Relaxed surfaces of Mg2Ti3O8 (P63mc)

Miller indices refer to the conventional cell with roughly a = 6.0 Å, c = 9.5 Å. A slab's termination, or an adsorbate's site, needn't be the most stable one. Unless it was free, the lattice is the bulk crystal's, which may come from another functional.

A (11-24) slab with NH3 added as an adsorbate (3 H, 16 Mg, 1 N, 64 O and 24 Ti atoms), relaxed in r2SCAN with the first 35 atoms held:
108
Lattice="10.2458 0 0 0 15.0736 0 0 0 22.0367" pbc="T T F"
O 10.037 6.284 5.618
O 1.538 0.911 5.726
O 2.856 12.829 6.185
O 7.464 5.046 6.289
Mg 1.633 2.73 6.395
O 2.432 4.648 6.533
Ti 8.515 6.517 6.524
O 7.784 12.412 6.602
Ti 1.986 14.499 6.551
Ti 0.983 5.808 7.064
O 1.779 7.282 7.254
O 6.912 7.355 7.261
O 8.65 14.88 7.3
O 0.171 3.545 7.376
O 5.075 11.383 7.426
Ti 9.218 13.242 7.409
O 3.518 14.961 7.406
O 5.153 3.885 7.476
Mg 8.56 3.88 7.497
Ti 5.984 5.712 7.502
O 10.106 11.371 7.48
Mg 1.758 11.563 7.462
Ti 4.318 13.194 7.465
O 4.296 6.246 7.943
O 0.942 13.733 7.867
O 5.932 13.807 7.918
O 9.342 5.952 8.012
Ti 6.852 11.841 8.038
Mg 6.976 0.436 8.115
O 2.496 2.706 8.2
Ti 3.393 4.489 8.182
Mg 3.33 8.055 8.18
O 7.751 10.261 8.224
O 7.588 2.472 8.385
O 2.658 10.009 8.385
Mg 6.851 8.617 8.834
Mg 3.442 1.133 8.928
O 3.355 12.573 8.915
O 1.723 5.113 9.042
O 6.824 5.074 8.982
Ti 9.448 10.765 9.05
Ti 5.882 3.257 9.097
Ti 0.785 3.398 9.143
O 4.949 8.977 9.114
O 8.475 12.64 9.058
O 5.35 1.432 9.201
Ti 4.356 10.78 9.153
O 10.219 9.082 9.333
O 0.021 1.556 9.385
O 4.294 3.906 9.842
O 5.913 11.495 9.838
O 9.36 3.89 9.857
O 0.873 11.458 9.908
Mg 1.697 13.333 9.888
Mg 8.558 5.858 9.978
O 7.603 0.416 10.097
Ti 8.584 2.098 10.133
O 2.661 7.976 10.083
Ti 1.642 9.718 10.158
O 2.39 0.156 10.276
O 7.842 7.735 10.264
Mg 8.443 13.783 10.588
Mg 1.755 6.355 10.662
O 1.705 2.831 10.867
O 6.825 2.799 10.946
O 3.433 10.364 10.928
O 8.568 10.365 10.908
Ti 0.971 1.202 11.009
O 10.167 6.645 11.107
O 5.171 6.776 11.111
Ti 9.333 8.731 11.145
O 0.061 14.181 11.085
Ti 5.938 1.008 11.164
Ti 4.233 8.502 11.18
O 5.04 14.316 11.159
Mg 6.768 11.035 11.585
Mg 3.469 3.545 11.668
O 0.802 9.281 11.728
O 4.262 1.602 11.818
O 9.407 1.648 11.794
O 5.951 9.169 11.835
O 7.813 5.581 11.93
O 2.769 5.397 11.959
Ti 6.781 7.513 12.147
O 7.51 12.988 12.058
O 2.392 13.116 12.189
Ti 3.475 14.969 12.217
Mg 6.662 4.156 12.332
Mg 3.427 11.493 12.552
O 6.749 0.483 12.731
Ti 4.303 6.095 12.651
O 3.55 7.939 12.705
Ti 5.894 13.556 12.664
Ti 0.777 13.957 12.735
O 1.658 0.523 12.759
Ti 9.369 6.238 12.766
O 8.562 8.041 12.806
O 5.292 11.888 12.809
O 4.891 4.337 12.86
Mg 8.612 0.468 13.144
O 5.944 6.82 13.533
H 1.562 9.971 13.504
O 4.376 14.428 13.61
N 2.432 10.271 13.948
O 9.739 14.18 13.898
O 10.03 5.323 13.966
H 2.973 9.403 14.003
H 2.222 10.571 14.893

A (11-24) slab with NH3 added as an adsorbate (3 H, 16 Mg, 1 N, 64 O and 24 Ti atoms), relaxed in r2SCAN with the first 35 atoms held:
108
Lattice="10.2458 0 0 0 15.0736 0 0 0 22.0367" pbc="T T F"
O 10.037 6.284 5.618
O 1.538 0.911 5.726
O 2.856 12.829 6.185
O 7.464 5.046 6.289
Mg 1.633 2.73 6.395
O 2.432 4.648 6.533
Ti 8.515 6.517 6.524
O 7.784 12.412 6.602
Ti 1.986 14.499 6.551
Ti 0.983 5.808 7.064
O 1.779 7.282 7.254
O 6.912 7.355 7.261
O 8.65 14.88 7.3
O 0.171 3.545 7.376
O 5.075 11.383 7.426
Ti 9.218 13.242 7.409
O 3.518 14.961 7.406
O 5.153 3.885 7.476
Mg 8.56 3.88 7.497
Ti 5.984 5.712 7.502
O 10.106 11.371 7.48
Mg 1.758 11.563 7.462
Ti 4.318 13.194 7.465
O 4.296 6.246 7.943
O 0.942 13.733 7.867
O 5.932 13.807 7.918
O 9.342 5.952 8.012
Ti 6.852 11.841 8.038
Mg 6.976 0.436 8.115
O 2.496 2.706 8.2
Ti 3.393 4.489 8.182
Mg 3.33 8.055 8.18
O 7.751 10.261 8.224
O 7.588 2.472 8.385
O 2.658 10.009 8.385
Mg 6.855 8.616 8.833
Mg 3.442 1.131 8.934
O 3.353 12.577 8.914
O 1.725 5.111 9.044
O 6.826 5.073 8.982
Ti 5.884 3.279 9.118
Ti 0.792 3.394 9.141
O 4.952 8.976 9.087
Ti 4.361 10.759 9.127
Ti 9.451 10.768 9.053
O 8.475 12.643 9.058
O 5.35 1.439 9.221
O 10.214 9.079 9.33
O 0.023 1.553 9.387
O 4.289 3.91 9.839
O 5.905 11.491 9.842
O 9.362 3.892 9.852
O 0.873 11.459 9.905
Mg 1.67 13.344 9.855
Mg 8.544 5.852 9.976
O 7.605 0.422 10.105
Ti 8.579 2.119 10.133
O 2.658 7.975 10.079
Ti 1.632 9.701 10.161
O 2.397 0.141 10.291
O 7.847 7.736 10.258
Mg 8.453 13.791 10.586
Mg 1.759 6.354 10.669
O 1.715 2.823 10.862
O 3.429 10.357 10.92
O 8.575 10.367 10.911
Ti 0.967 1.201 11.01
O 6.83 2.803 10.964
O 10.167 6.628 11.109
O 5.171 6.781 11.098
Ti 9.338 8.731 11.149
O 0.068 14.181 11.103
Ti 5.947 1.03 11.158
Ti 4.223 8.493 11.203
O 5.042 14.313 11.176
Mg 6.78 11.033 11.588
Mg 3.476 3.549 11.662
O 0.805 9.27 11.718
O 4.264 1.608 11.833
O 9.418 1.67 11.794
O 5.955 9.166 11.829
O 7.803 5.576 11.913
O 2.76 5.39 11.971
Ti 6.774 7.499 12.129
O 7.519 12.995 12.051
Ti 3.484 14.992 12.234
O 2.375 13.088 12.273
Mg 3.526 11.575 12.383
Mg 6.763 4.07 12.537
Ti 4.318 6.073 12.637
O 6.746 0.479 12.742
Ti 9.34 6.229 12.744
O 3.55 7.937 12.701
Ti 5.92 13.585 12.672
O 1.664 0.527 12.767
O 4.909 4.337 12.819
O 8.557 8.021 12.801
O 5.323 11.896 12.842
Ti 0.772 13.966 12.764
Mg 8.613 0.486 13.114
O 5.954 6.799 13.529
O 4.386 14.443 13.622
O 9.732 14.226 13.916
O 9.894 5.253 13.979
N 7.556 3.715 14.473
H 8.538 4.029 14.52
H 7.432 2.852 14.988
H 7.032 4.414 14.998

A (11-24) slab with NH3 added as an adsorbate (3 H, 16 Mg, 1 N, 64 O and 24 Ti atoms), relaxed in r2SCAN with the first 35 atoms held:
108
Lattice="10.2458 0 0 0 15.0736 0 0 0 22.0367" pbc="T T F"
O 10.037 6.284 5.618
O 1.538 0.911 5.726
O 2.856 12.829 6.185
O 7.464 5.046 6.289
Mg 1.633 2.73 6.395
O 2.432 4.648 6.533
Ti 8.515 6.517 6.524
O 7.784 12.412 6.602
Ti 1.986 14.499 6.551
Ti 0.983 5.808 7.064
O 1.779 7.282 7.254
O 6.912 7.355 7.261
O 8.65 14.88 7.3
O 0.171 3.545 7.376
O 5.075 11.383 7.426
Ti 9.218 13.242 7.409
O 3.518 14.961 7.406
O 5.153 3.885 7.476
Mg 8.56 3.88 7.497
Ti 5.984 5.712 7.502
O 10.106 11.371 7.48
Mg 1.758 11.563 7.462
Ti 4.318 13.194 7.465
O 4.296 6.246 7.943
O 0.942 13.733 7.867
O 5.932 13.807 7.918
O 9.342 5.952 8.012
Ti 6.852 11.841 8.038
Mg 6.976 0.436 8.115
O 2.496 2.706 8.2
Ti 3.393 4.489 8.182
Mg 3.33 8.055 8.18
O 7.751 10.261 8.224
O 7.588 2.472 8.385
O 2.658 10.009 8.385
Mg 6.862 8.614 8.842
Mg 3.439 1.126 8.931
O 3.353 12.581 8.913
O 1.72 5.11 9.04
O 6.822 5.072 8.99
Ti 5.885 3.253 9.087
Ti 0.786 3.397 9.141
O 4.959 8.969 9.084
Ti 4.358 10.745 9.133
Ti 9.455 10.77 9.054
O 8.474 12.648 9.056
O 5.348 1.427 9.208
O 10.207 9.086 9.334
O 0.015 1.555 9.391
O 4.301 3.906 9.841
O 5.904 11.49 9.845
Mg 1.672 13.341 9.849
O 9.36 3.893 9.861
O 0.873 11.464 9.91
Mg 8.557 5.862 10.005
O 7.602 0.427 10.11
Ti 8.584 2.112 10.145
O 2.66 7.975 10.073
Ti 1.641 9.705 10.181
O 2.392 0.146 10.289
O 7.842 7.73 10.276
Mg 1.751 6.371 10.642
Mg 8.445 13.786 10.587
O 1.705 2.828 10.867
O 6.81 2.815 10.948
O 3.432 10.353 10.907
O 8.559 10.388 10.905
Ti 0.969 1.198 11.012
O 10.165 6.661 11.103
Ti 9.309 8.752 11.143
O 0.065 14.182 11.097
Ti 5.937 1.02 11.163
O 5.179 6.775 11.195
Ti 4.243 8.432 11.21
O 5.033 14.318 11.182
Mg 3.466 3.569 11.649
Mg 6.761 11.027 11.593
O 0.794 9.283 11.72
O 4.259 1.614 11.826
O 9.411 1.663 11.801
O 2.772 5.412 11.919
O 5.948 9.163 11.875
O 7.873 5.561 12.02
O 7.511 13.006 12.064
Ti 6.741 7.488 12.205
Ti 3.476 14.996 12.243
Mg 6.556 4.253 12.251
O 2.381 13.094 12.277
Mg 3.519 11.56 12.371
O 6.743 0.49 12.737
O 3.498 8.002 12.719
Ti 5.911 13.585 12.682
O 1.655 0.528 12.768
Ti 9.437 6.324 12.781
O 8.575 8.058 12.812
O 5.31 11.903 12.849
Ti 0.766 13.96 12.757
O 4.825 4.341 12.923
Ti 4.165 6.088 12.866
Mg 8.605 0.488 13.14
O 5.931 6.814 13.606
O 4.384 14.459 13.63
O 9.728 14.212 13.911
O 0.149 5.682 13.989
H 2.016 5.915 14.493
N 3.01 6.075 14.726
H 3.078 6.983 15.172
H 3.294 5.373 15.4

A (11-24) slab with NH3 added as an adsorbate (3 H, 16 Mg, 1 N, 64 O and 24 Ti atoms), relaxed in r2SCAN with the first 29 atoms held:
108
Lattice="10.2458 0 0 0 15.0736 0 0 0 22.0367" pbc="T T F"
O 9.859 5.169 5.618
O 9.739 14.176 5.672
O 5.925 6.8 6.022
O 4.391 14.42 5.992
Mg 8.603 0.523 6.288
O 4.779 4.365 6.649
O 5.374 11.884 6.691
O 1.672 0.465 6.809
Ti 9.286 6.16 6.807
O 8.548 7.962 6.778
Ti 0.83 13.903 6.764
O 6.797 0.454 6.872
Ti 4.21 6.186 6.86
O 3.535 7.998 6.933
Ti 5.971 13.572 6.882
Mg 3.57 11.475 7.077
Mg 6.535 4.183 7.19
O 2.357 12.963 7.266
Ti 6.773 7.498 7.408
Ti 3.526 15.02 7.389
O 2.675 5.42 7.545
O 7.578 12.969 7.498
O 4.304 1.588 7.727
O 7.761 5.522 7.677
O 5.961 9.158 7.731
O 9.382 1.539 7.779
Mg 3.396 3.579 7.855
O 0.822 9.182 7.893
Mg 6.841 10.993 7.935
Ti 6.02 0.976 8.443
O 5.131 6.769 8.438
Ti 4.261 8.497 8.448
Ti 9.389 8.614 8.417
O 5.085 14.27 8.404
Ti 0.914 1.131 8.537
O 10.139 6.632 8.455
O 0.142 14.049 8.452
O 6.821 2.775 8.576
O 1.721 2.726 8.685
O 8.608 10.344 8.664
O 3.396 10.366 8.677
Mg 1.725 6.288 8.955
Mg 8.516 13.752 8.992
O 2.42 0.037 9.205
O 7.821 7.717 9.271
Mg 1.834 13.162 9.367
O 7.604 0.358 9.462
Ti 8.598 2.141 9.464
O 2.637 7.937 9.524
Ti 1.632 9.603 9.503
Mg 8.572 5.861 9.638
O 4.295 3.864 9.702
O 9.374 3.863 9.725
O 5.875 11.478 9.726
O 0.835 11.444 9.87
O 0.016 1.484 10.179
O 10.174 9.029 10.233
O 5.346 1.384 10.348
Ti 5.833 3.237 10.437
Ti 9.305 10.706 10.417
Mg 3.403 1.178 10.465
Ti 0.861 3.332 10.503
O 1.744 5.045 10.542
O 4.928 8.958 10.456
Ti 4.362 10.761 10.467
O 6.925 4.943 10.585
O 8.571 12.644 10.625
Mg 6.842 8.588 10.705
O 3.206 12.483 10.744
O 7.617 2.396 11.134
O 2.638 9.938 11.238
O 7.695 10.253 11.276
Mg 6.967 0.452 11.369
O 2.456 2.63 11.359
Mg 3.319 7.991 11.421
Ti 3.449 4.491 11.538
O 9.404 6.062 11.57
Ti 6.802 11.916 11.613
O 5.974 13.781 11.621
O 4.292 6.175 11.654
Mg 1.637 11.545 11.824
Mg 8.514 4.012 11.872
O 3.292 14.93 11.881
O 5.138 3.774 12.1
Ti 6.11 5.688 12.056
Ti 4.276 13.288 12.072
O 0.139 3.517 12.209
O 6.881 7.302 12.151
O 5.079 11.408 12.166
O 10.075 10.95 12.287
O 8.58 14.885 12.333
O 1.774 7.25 12.358
Ti 9.171 13.3 12.353
Ti 0.942 5.783 12.513
O 0.846 13.41 12.49
H 9.688 10.265 12.859
O 2.442 4.581 13.083
O 7.776 12.333 13.083
Mg 1.654 2.724 13.214
Ti 8.59 6.622 13.194
Ti 2.14 14.547 13.247
O 7.419 5.093 13.278
O 3.414 13.258 13.701
N 8.692 8.443 13.881
H 7.901 9.076 13.921
O 1.74 0.984 14.018
O 10.084 6.008 13.995
H 9.318 8.623 14.659

A (11-24) slab with NH3 added as an adsorbate (3 H, 16 Mg, 1 N, 64 O and 24 Ti atoms), relaxed in r2SCAN with the first 35 atoms held:
108
Lattice="10.2458 0 0 0 15.0736 0 0 0 22.0367" pbc="T T F"
O 10.037 6.284 5.618
O 1.538 0.911 5.726
O 2.856 12.829 6.185
O 7.464 5.046 6.289
Mg 1.633 2.73 6.395
O 2.432 4.648 6.533
Ti 8.515 6.517 6.524
O 7.784 12.412 6.602
Ti 1.986 14.499 6.551
Ti 0.983 5.808 7.064
O 1.779 7.282 7.254
O 6.912 7.355 7.261
O 8.65 14.88 7.3
O 0.171 3.545 7.376
O 5.075 11.383 7.426
Ti 9.218 13.242 7.409
O 3.518 14.961 7.406
O 5.153 3.885 7.476
Mg 8.56 3.88 7.497
Ti 5.984 5.712 7.502
O 10.106 11.371 7.48
Mg 1.758 11.563 7.462
Ti 4.318 13.194 7.465
O 4.296 6.246 7.943
O 0.942 13.733 7.867
O 5.932 13.807 7.918
O 9.342 5.952 8.012
Ti 6.852 11.841 8.038
Mg 6.976 0.436 8.115
O 2.496 2.706 8.2
Ti 3.393 4.489 8.182
Mg 3.33 8.055 8.18
O 7.751 10.261 8.224
O 7.588 2.472 8.385
O 2.658 10.009 8.385
Mg 6.853 8.617 8.833
Mg 3.447 1.134 8.931
O 3.352 12.573 8.916
O 1.727 5.117 9.042
O 6.825 5.074 8.978
Ti 5.886 3.245 9.095
Ti 0.788 3.399 9.142
O 4.948 8.97 9.101
Ti 4.357 10.762 9.127
Ti 9.447 10.774 9.057
O 8.477 12.65 9.069
O 5.352 1.429 9.204
O 10.208 9.078 9.339
O 0.04 1.554 9.363
O 4.3 3.91 9.844
O 9.362 3.888 9.849
O 5.9 11.481 9.84
Mg 8.55 5.859 9.942
O 0.873 11.454 9.913
Mg 1.667 13.354 9.857
O 7.605 0.415 10.081
Ti 8.602 2.088 10.126
O 2.654 7.968 10.083
Ti 1.624 9.703 10.161
O 2.42 0.145 10.287
O 7.854 7.742 10.258
Mg 8.466 13.812 10.633
Mg 1.758 6.341 10.673
O 1.72 2.831 10.856
O 6.837 2.791 10.949
O 3.424 10.359 10.926
O 8.573 10.35 10.93
Ti 0.988 1.197 10.991
O 10.16 6.566 11.136
O 5.152 6.775 11.116
O 0.102 14.178 11.061
Ti 5.976 0.993 11.177
Ti 4.211 8.497 11.197
Ti 9.334 8.725 11.163
O 5.06 14.304 11.203
Mg 6.768 11.034 11.588
Mg 3.48 3.541 11.666
O 0.807 9.248 11.721
O 4.292 1.604 11.842
O 9.435 1.654 11.754
O 5.943 9.169 11.831
O 7.758 5.6 11.853
O 2.755 5.388 11.993
O 7.501 12.93 12.025
Ti 6.767 7.516 12.137
Mg 6.65 4.156 12.314
O 2.369 13.121 12.307
Ti 3.495 14.989 12.263
Mg 3.52 11.605 12.376
O 6.824 0.466 12.717
Ti 4.297 6.103 12.665
Ti 9.296 6.146 12.736
O 3.541 7.938 12.711
Ti 5.959 13.578 12.698
O 1.664 0.557 12.763
O 8.558 7.971 12.815
Ti 0.735 14.008 12.756
O 4.889 4.341 12.875
O 5.313 11.904 12.865
Mg 8.651 0.818 13.379
O 5.947 6.812 13.531
O 4.411 14.465 13.645
O 9.694 4.972 13.876
O 9.685 14.294 13.874
H 9.328 3.278 14.413
N 9.047 2.35 14.8
H 9.868 2.021 15.303
H 8.365 2.554 15.523

A (11-24) slab with NH3 added as an adsorbate (3 H, 16 Mg, 1 N, 64 O and 24 Ti atoms), relaxed in r2SCAN with the first 29 atoms held:
108
Lattice="10.2458 0 0 0 15.0736 0 0 0 22.0367" pbc="T T F"
O 9.859 5.169 5.618
O 9.739 14.176 5.672
O 5.925 6.8 6.022
O 4.391 14.42 5.992
Mg 8.603 0.523 6.288
O 4.779 4.365 6.649
O 5.374 11.884 6.691
O 1.672 0.465 6.809
Ti 9.286 6.16 6.807
O 8.548 7.962 6.778
Ti 0.83 13.903 6.764
O 6.797 0.454 6.872
Ti 4.21 6.186 6.86
O 3.535 7.998 6.933
Ti 5.971 13.572 6.882
Mg 3.57 11.475 7.077
Mg 6.535 4.183 7.19
O 2.357 12.963 7.266
Ti 6.773 7.498 7.408
Ti 3.526 15.02 7.389
O 2.675 5.42 7.545
O 7.578 12.969 7.498
O 4.304 1.588 7.727
O 7.761 5.522 7.677
O 5.961 9.158 7.731
O 9.382 1.539 7.779
Mg 3.396 3.579 7.855
O 0.822 9.182 7.893
Mg 6.841 10.993 7.935
Ti 6.013 0.965 8.438
O 10.139 6.57 8.45
O 5.128 6.764 8.438
Ti 4.254 8.501 8.45
Ti 9.331 8.692 8.436
O 5.083 14.276 8.407
Ti 0.928 1.12 8.544
O 0.145 14.062 8.453
O 6.817 2.771 8.589
O 8.58 10.32 8.648
O 1.721 2.728 8.7
O 3.412 10.37 8.675
Mg 1.723 6.315 8.935
Mg 8.524 13.708 9.008
O 2.423 0.04 9.207
O 7.817 7.697 9.279
Mg 1.85 13.147 9.356
O 7.616 0.349 9.459
Ti 8.606 2.096 9.453
O 2.645 7.941 9.523
Ti 1.606 9.622 9.464
Mg 8.58 5.847 9.575
O 4.295 3.857 9.718
O 5.88 11.477 9.741
O 9.368 3.846 9.756
O 0.877 11.435 9.819
O 0.023 1.482 10.183
O 5.344 1.379 10.349
O 10.192 9.017 10.252
Ti 5.85 3.204 10.428
Mg 3.4 1.163 10.487
Ti 0.861 3.348 10.488
O 4.925 8.955 10.46
Ti 4.348 10.764 10.477
O 6.928 4.954 10.559
O 1.751 5.06 10.557
Ti 9.391 10.711 10.644
O 8.554 12.622 10.641
Mg 6.827 8.603 10.668
O 3.218 12.505 10.746
O 7.602 2.377 11.139
O 2.657 9.957 11.259
O 7.674 10.216 11.337
Mg 6.997 0.417 11.382
O 2.474 2.647 11.36
Mg 3.315 8.023 11.401
Ti 3.467 4.475 11.509
O 9.421 6.063 11.536
O 4.311 6.18 11.627
Ti 6.809 11.884 11.614
O 5.975 13.789 11.631
Mg 8.53 3.962 11.834
Mg 1.659 11.576 11.812
O 3.296 14.936 11.902
Ti 6.102 5.685 12.002
O 5.171 3.804 12.101
Ti 4.295 13.29 12.091
O 0.159 3.539 12.217
O 6.912 7.316 12.17
O 10.075 11.036 12.243
O 5.073 11.412 12.178
O 8.614 14.847 12.318
O 1.798 7.25 12.382
Ti 9.193 13.246 12.374
Ti 0.998 5.77 12.535
O 0.874 13.431 12.55
O 2.466 4.591 13.089
Ti 8.598 6.588 13.054
O 7.765 12.326 13.099
Mg 1.671 2.721 13.21
O 7.484 5.094 13.224
H 9.463 9.229 13.166
Ti 2.168 14.557 13.289
O 3.458 13.284 13.739
N 8.858 8.663 13.773
H 8.003 9.209 13.831
O 1.77 1.008 14.049
O 10.068 6.088 13.971
H 9.302 8.67 14.686

A (11-24) slab (16 Mg, 64 O and 24 Ti atoms), relaxed in r2SCAN with the first 35 atoms held:
104
Lattice="10.2458 0 0 0 15.0736 0 0 0 22.0367" pbc="T T F"
O 10.037 6.284 5.618
O 1.538 0.911 5.726
O 2.856 12.829 6.185
O 7.464 5.046 6.289
Mg 1.633 2.73 6.395
O 2.432 4.648 6.533
Ti 8.515 6.517 6.524
O 7.784 12.412 6.602
Ti 1.986 14.499 6.551
Ti 0.983 5.808 7.064
O 1.779 7.282 7.254
O 6.912 7.355 7.261
O 8.65 14.88 7.3
O 0.171 3.545 7.376
O 5.075 11.383 7.426
Ti 9.218 13.242 7.409
O 3.518 14.961 7.406
O 5.153 3.885 7.476
Mg 8.56 3.88 7.497
Ti 5.984 5.712 7.502
O 10.106 11.371 7.48
Mg 1.758 11.563 7.462
Ti 4.318 13.194 7.465
O 4.296 6.246 7.943
O 0.942 13.733 7.867
O 5.932 13.807 7.918
O 9.342 5.952 8.012
Ti 6.852 11.841 8.038
Mg 6.976 0.436 8.115
O 2.496 2.706 8.2
Ti 3.393 4.489 8.182
Mg 3.33 8.055 8.18
O 7.751 10.261 8.224
O 7.588 2.472 8.385
O 2.658 10.009 8.385
Mg 6.857 8.618 8.836
Mg 3.441 1.131 8.933
O 3.354 12.577 8.915
O 1.725 5.111 9.045
O 6.824 5.072 8.983
Ti 5.882 3.262 9.1
Ti 0.79 3.398 9.142
O 4.952 8.972 9.092
Ti 4.359 10.76 9.128
Ti 9.45 10.766 9.056
O 8.474 12.646 9.058
O 5.35 1.431 9.211
O 10.216 9.081 9.332
O 0.025 1.552 9.386
O 4.295 3.905 9.843
O 5.904 11.489 9.841
O 9.361 3.888 9.855
O 0.875 11.46 9.906
Mg 1.673 13.344 9.856
Mg 8.56 5.867 9.976
O 7.604 0.419 10.098
Ti 8.589 2.104 10.13
O 2.659 7.973 10.078
Ti 1.631 9.705 10.161
O 2.401 0.145 10.289
O 7.847 7.741 10.263
Mg 8.456 13.791 10.594
Mg 1.756 6.357 10.672
O 1.713 2.825 10.864
O 3.432 10.357 10.917
O 8.576 10.37 10.91
Ti 0.975 1.198 11.012
O 6.828 2.799 10.953
O 10.166 6.637 11.113
O 5.164 6.774 11.118
O 0.078 14.175 11.088
Ti 5.947 1.009 11.159
Ti 4.227 8.491 11.192
Ti 9.339 8.732 11.162
O 5.044 14.311 11.182
Mg 6.78 11.034 11.585
Mg 3.469 3.555 11.676
O 0.809 9.277 11.721
O 4.271 1.605 11.831
O 9.415 1.657 11.792
O 5.949 9.172 11.828
O 7.805 5.591 11.912
O 2.767 5.4 11.971
O 7.512 12.984 12.046
Ti 6.782 7.517 12.146
Ti 3.483 14.99 12.245
Mg 6.659 4.169 12.335
O 2.38 13.092 12.271
Mg 3.521 11.568 12.388
O 6.764 0.48 12.732
Ti 4.299 6.107 12.671
O 3.547 7.947 12.704
Ti 5.924 13.578 12.683
O 1.66 0.524 12.765
Ti 9.36 6.219 12.767
O 8.557 8.035 12.807
O 5.318 11.895 12.843
Ti 0.765 13.961 12.755
O 4.888 4.343 12.864
Mg 8.62 0.534 13.177
O 5.949 6.815 13.532
O 4.392 14.446 13.627
O 9.966 5.218 13.927
O 9.72 14.216 13.899

A (20-21) slab (20 Mg, 80 O and 30 Ti atoms), relaxed in r2SCAN with the first 46 atoms held:
130
Lattice="5.9154 0 0 2.9577 19.3708 0 0 0 26.9022" pbc="T T F"
O 4.604 17.776 11.242
O 7.227 17.776 11.242
Mg 5.915 16.16 11.584
O 2.958 5.161 12.074
O 5.915 5.28 12.141
O 4.407 14.833 12.123
O 7.423 14.833 12.123
O 1.312 2.96 12.291
O 4.604 2.96 12.291
O 2.958 12.752 12.42
O 4.407 9.886 12.502
O 7.423 9.886 12.502
O 5.915 0.187 12.55
O 2.958 0.324 12.553
O 5.915 12.569 12.57
Mg 5.915 7.212 12.671
Mg 2.958 2.256 13.083
Ti 2.958 8.777 13.06
Ti 4.403 18.446 13.116
Ti 7.428 18.446 13.116
O 5.915 17.175 13.432
Ti 5.915 3.8 13.547
Ti 4.403 13.501 13.49
Ti 7.428 13.501 13.49
Mg 5.915 10.753 13.642
O 1.646 7.413 13.712
O 4.269 7.413 13.712
O 2.958 17.256 13.655
Mg 2.958 5.797 14.054
O 2.958 14.169 14.544
O 1.45 4.47 14.593
O 4.466 4.47 14.593
O 5.915 14.288 14.612
O 4.604 11.968 14.761
O 7.227 11.968 14.761
O 5.915 2.389 14.89
O 2.958 2.206 15.04
O 5.915 9.195 15.021
O 2.958 9.332 15.023
O 4.407 18.894 14.972
O 7.423 18.894 14.972
Mg 5.915 16.22 15.141
Ti 2.958 17.785 15.53
Ti 1.445 8.084 15.587
Ti 4.471 8.084 15.587
Mg 2.958 11.264 15.553
O 2.958 1.175 7.393
O 1.573 4.586 7.392
O 4.342 4.586 7.392
O 5.915 14.241 7.526
O 4.397 11.043 7.638
O 7.434 11.043 7.638
O 2.958 14.276 7.625
O 5.915 1.675 7.768
Mg 5.915 3.714 8.014
Mg 2.958 9.592 8.037
Ti 5.915 10.262 8.196
Ti 1.442 0.558 8.259
Ti 4.474 0.558 8.259
O 2.958 18.579 8.33
Ti 2.958 4.931 8.378
Mg 2.958 12.17 8.536
Ti 4.516 14.718 8.592
Ti 7.315 14.718 8.592
O 4.615 8.721 8.774
O 7.216 8.721 8.774
O 5.915 18.529 8.812
Mg 5.915 7.082 9.241
O 5.915 15.601 9.591
O 1.51 5.93 9.746
O 4.405 5.93 9.746
O 4.292 13.311 9.767
O 7.539 13.311 9.767
O 2.958 15.659 9.763
O 2.958 3.732 9.909
O 1.505 0.908 10.038
O 4.41 0.908 10.038
O 5.915 3.606 10.048
O 2.958 10.492 9.981
O 5.915 10.684 10.086
Mg 2.958 17.683 10.132
Ti 5.915 19.068 10.544
Ti 1.515 9.349 10.621
Ti 4.401 9.349 10.621
Mg 5.915 12.552 10.629
Ti 1.519 4.581 10.938
Ti 4.396 4.581 10.938
O 5.915 8.192 10.996
Ti 2.958 14.3 11.105
Mg 5.915 1.875 11.181
O 2.958 8.231 11.202
Ti 1.449 3.1 15.919
Ti 4.466 3.1 15.919
O 2.958 6.853 15.947
Ti 5.915 12.697 16.002
O 5.915 6.839 16.064
Mg 2.958 0.414 16.212
O 4.294 16.318 16.209
O 7.536 16.318 16.209
Mg 2.958 14.792 16.473
O 5.915 3.743 17.056
O 2.958 3.97 17.073
O 4.468 13.587 17.068
O 7.363 13.587 17.068
O 1.655 1.623 17.228
O 4.261 1.623 17.228
O 5.915 11.475 17.331
O 1.382 8.523 17.448
O 4.533 8.523 17.448
O 2.958 18.262 17.388
O 5.915 18.259 17.635
Mg 2.958 5.837 17.67
O 2.958 11.221 17.656
Ti 5.915 7.088 17.933
Ti 4.487 16.97 17.945
Ti 7.344 16.97 17.945
Mg 2.958 9.345 18
Mg 5.915 1.947 18.276
Ti 2.958 2.658 18.485
Ti 4.42 12.463 18.477
Ti 7.411 12.463 18.477
O 1.29 6.055 18.648
O 4.626 6.055 18.648
O 5.915 16 18.607
O 2.958 16.105 18.639
Mg 5.915 4.464 19.018
O 1.435 3.033 19.382
O 4.481 3.033 19.382
O 5.915 12.616 19.536
O 2.958 12.938 19.466
